Relaxed surfaces of Sr2NbO4 (I4/mmm)

Miller indices refer to the conventional cell with roughly a = 4.0 Å, c = 12.7 Å. A slab's termination, or an adsorbate's site, needn't be the most stable one. Unless it was free, the lattice is the bulk crystal's, which may come from another functional.

A (101) slab (6 Nb, 24 O and 12 Sr atoms), relaxed in r2SCAN+rVV10:
42
Lattice="3.9909 0 0 0 13.3329 0 0 0 26.8238" pbc="T T F"
O 0 0.901 7.903
Sr 1.995 2.216 8.402
Sr 0 8.983 8.538
O 1.995 4.544 9.255
O 0 11.305 9.328
Nb 1.995 6.427 9.526
Nb 0 13.227 9.497
O 0 6.619 9.574
O 1.995 13.314 9.643
O 1.995 8.609 10.12
O 0 1.872 10.398
Sr 0 4.203 11.018
Sr 1.995 10.931 10.981
O 1.995 6.229 11.541
O 0 12.784 11.558
Sr 1.995 1.168 12.012
Sr 0 7.834 12.013
O 1.995 3.563 12.697
O 0 10.171 12.743
O 0 5.489 13.401
Nb 1.995 5.49 13.414
Nb 0 12.12 13.411
O 1.995 12.121 13.425
O 0 0.714 14.128
O 1.995 7.438 14.083
Sr 0 3.109 14.813
Sr 1.995 9.776 14.812
O 1.995 4.826 15.268
O 0 11.381 15.284
Sr 1.995 0.074 15.807
Sr 0 6.678 15.844
O 1.995 2.405 16.428
O 0 9 16.706
O 0 4.296 17.183
Nb 1.995 4.383 17.329
O 1.995 10.991 17.251
Nb 0 11.183 17.299
O 1.995 6.305 17.497
O 0 13.066 17.571
Sr 1.995 8.627 18.288
Sr 0 2.061 18.424
O 1.995 3.375 18.923

A (101) slab (6 Nb, 24 O and 12 Sr atoms), relaxed in r2SCAN+rVV10 with the first 18 atoms held:
42
Lattice="3.9909 0 0 0 13.3329 0 0 0 26.2637" pbc="T T F"
Sr 0 3.089 10.948
Sr 1.995 9.756 10.948
O 1.995 4.875 11.508
O 0 11.541 11.508
Sr 0 6.66 12.068
Sr 1.995 13.326 12.068
O 1.995 2.289 12.788
O 0 8.955 12.788
O 0 4.277 13.412
Nb 1.995 4.277 13.412
Nb 0 10.944 13.412
O 1.995 10.944 13.412
O 1.995 6.266 14.036
O 0 12.932 14.036
Sr 0 1.895 14.756
Sr 1.995 8.561 14.756
O 1.995 3.68 15.316
O 0 10.346 15.316
O 1.995 6.403 7.893
O 0 13.069 7.893
Sr 1.995 1.072 8.472
Sr 0 7.738 8.472
O 1.995 3.45 9.241
O 0 10.116 9.241
Nb 1.995 5.374 9.469
Nb 0 12.041 9.469
O 0 5.459 9.626
O 1.995 12.125 9.626
O 0 0.699 10.378
O 1.995 7.365 10.378
Sr 0 5.545 15.826
Sr 1.995 12.212 15.826
O 1.995 1.212 16.62
O 0 7.878 16.62
O 0 3.162 17.258
Nb 1.995 3.344 17.303
O 1.995 9.828 17.258
Nb 0 10.011 17.303
O 1.995 5.229 17.561
O 0 11.895 17.561
Sr 0 0.855 18.331
Sr 1.995 7.522 18.331

A (001) slab (2 Nb, 8 O and 4 Sr atoms), relaxed in r2SCAN+rVV10:
14
Lattice="3.9909 0 0 0 3.9909 0 0 0 25.929" pbc="T T F"
O 0 0 7.779
Sr 1.995 1.995 7.905
Nb 0 0 9.773
O 1.995 0 9.788
O 0 1.995 9.788
Sr 1.995 1.995 11.655
O 0 0 11.863
O 1.995 1.995 14.066
Sr 0 0 14.274
O 1.995 0 16.141
O 0 1.995 16.141
Nb 1.995 1.995 16.156
Sr 0 0 18.024
O 1.995 1.995 18.15

A (110) slab (8 Nb, 32 O and 16 Sr atoms), relaxed in r2SCAN+rVV10:
56
Lattice="5.644 0 0 0 12.7215 0 0 0 26.688" pbc="T T F"
O 1.482 0 7.84
O 4.162 0 7.84
Nb 0 0 8.886
Sr 2.822 1.794 8.94
Nb 2.822 6.361 8.948
Sr 2.822 10.928 8.94
O 2.822 4.384 9.204
Sr 0 4.454 9.195
Sr 0 8.268 9.195
O 2.822 8.337 9.204
O 0 2.002 9.335
O 0 10.719 9.335
O 1.381 6.361 10.491
O 4.263 6.361 10.491
O 1.421 0 10.584
O 4.223 0 10.584
Nb 2.822 0 11.918
Sr 0 1.829 11.874
O 0 4.325 11.885
Sr 2.822 4.507 11.889
Nb 0 6.361 11.89
Sr 2.822 8.214 11.889
O 0 8.397 11.885
Sr 0 10.892 11.874
O 2.822 2.028 12.03
O 2.822 10.694 12.03
O 1.415 6.361 13.322
O 4.229 6.361 13.322
O 1.416 0 13.367
O 4.228 0 13.367
O 2.822 4.333 14.66
O 2.822 8.388 14.66
Nb 0 0 14.799
Sr 2.822 1.853 14.799
O 0 2.036 14.802
Sr 0 4.532 14.814
Nb 2.822 6.361 14.771
Sr 0 8.19 14.814
O 0 10.685 14.802
Sr 2.822 10.869 14.799
O 1.421 6.361 16.105
O 4.223 6.361 16.105
O 1.381 0 16.198
O 4.263 0 16.198
O 0 4.358 17.352
O 0 8.363 17.352
Sr 0 1.908 17.494
O 2.822 1.977 17.486
O 2.822 10.744 17.486
Sr 0 10.813 17.494
Nb 2.822 0 17.741
Sr 2.822 4.566 17.747
Sr 2.822 8.155 17.747
Nb 0 6.361 17.802
O 1.482 6.361 18.848
O 4.162 6.361 18.848

A (211) slab (12 Nb, 48 O and 24 Sr atoms), relaxed in r2SCAN+rVV10:
84
Lattice="8.9239 0 0 -3.5696 12.8461 0 0 0 26.0049" pbc="T T F"
O -1.795 12.771 7.837
Sr -0.138 4.383 8.164
Sr 2.826 10.906 8.25
O 0.496 6.699 8.417
Nb 0.119 0.089 8.561
O 0.106 2.034 8.614
O 6.841 6.198 8.704
O 0.944 12.491 8.696
Nb 2.342 6.596 8.774
O 2.823 8.49 8.751
O 2.242 4.59 9.043
O 5.217 10.882 9.082
Sr 2.626 2.009 9.237
Sr 5.337 8.408 9.3
O 7.112 0.221 9.505
Sr -0.957 11.189 9.676
Sr 5.402 4.703 9.932
Nb -0.877 6.798 10.079
Nb 5.332 0.316 10.248
O 5.099 2.274 10.192
O 3.75 6.521 10.231
O -0.888 8.78 10.192
O 0.802 0.145 10.447
O -0.796 4.602 10.592
O 1.949 11.133 10.82
Sr 8.057 2.181 11.014
Sr 1.785 8.769 11.123
O 3.539 0.29 11.225
O 6.341 6.8 11.274
Sr 1.724 4.948 11.532
Sr 4.416 11.406 11.488
O 1.812 2.469 11.831
O 4.459 8.901 11.797
O 0.037 6.902 12.019
O 6.229 0.573 12.12
Nb 4.507 6.889 12.102
Nb 1.784 0.46 12.189
O 4.484 4.861 12.421
O -1.784 11.311 12.478
Sr -1.789 8.836 12.738
Sr 4.39 2.42 12.828
O 2.682 7.021 12.927
O -0.005 0.642 13.075
Sr 7.211 5.243 13.175
Sr 0.896 11.674 13.265
O 0.891 9.199 13.525
O 7.117 2.802 13.582
Nb 0.893 7.204 13.813
Nb 7.093 0.774 13.901
O 5.372 7.09 13.883
O 2.64 0.762 13.983
O 0.865 5.194 14.171
O 3.572 11.609 14.205
Sr 0.953 2.715 14.47
Sr 3.616 9.104 14.514
O 5.259 0.863 14.728
O -0.862 7.374 14.778
Sr -2.677 11.74 14.88
Sr 3.543 5.482 14.989
O 6.082 9.376 15.182
O 3.474 3.062 15.411
O 1.874 7.519 15.555
O 7.85 1.143 15.772
O 6.502 5.389 15.81
Nb 6.269 7.347 15.754
O -0.005 11.729 15.809
Nb 3.554 0.865 15.924
Sr 6.199 2.96 16.07
Sr 0.065 9.321 16.326
O 4.489 7.442 16.498
Sr 2.695 12.102 16.702
Sr 0.052 5.654 16.766
O 2.814 9.627 16.92
O 0.437 3.074 16.959
Nb 0.336 1.067 17.228
O 4.76 1.464 17.298
O -1.837 8.018 17.306
O 5.208 12.019 17.252
O 2.571 5.629 17.389
Nb 2.558 7.575 17.441
O 2.181 0.964 17.586
Sr 2.816 3.281 17.839
Sr 5.206 9.603 17.752
O 0.903 7.739 18.166
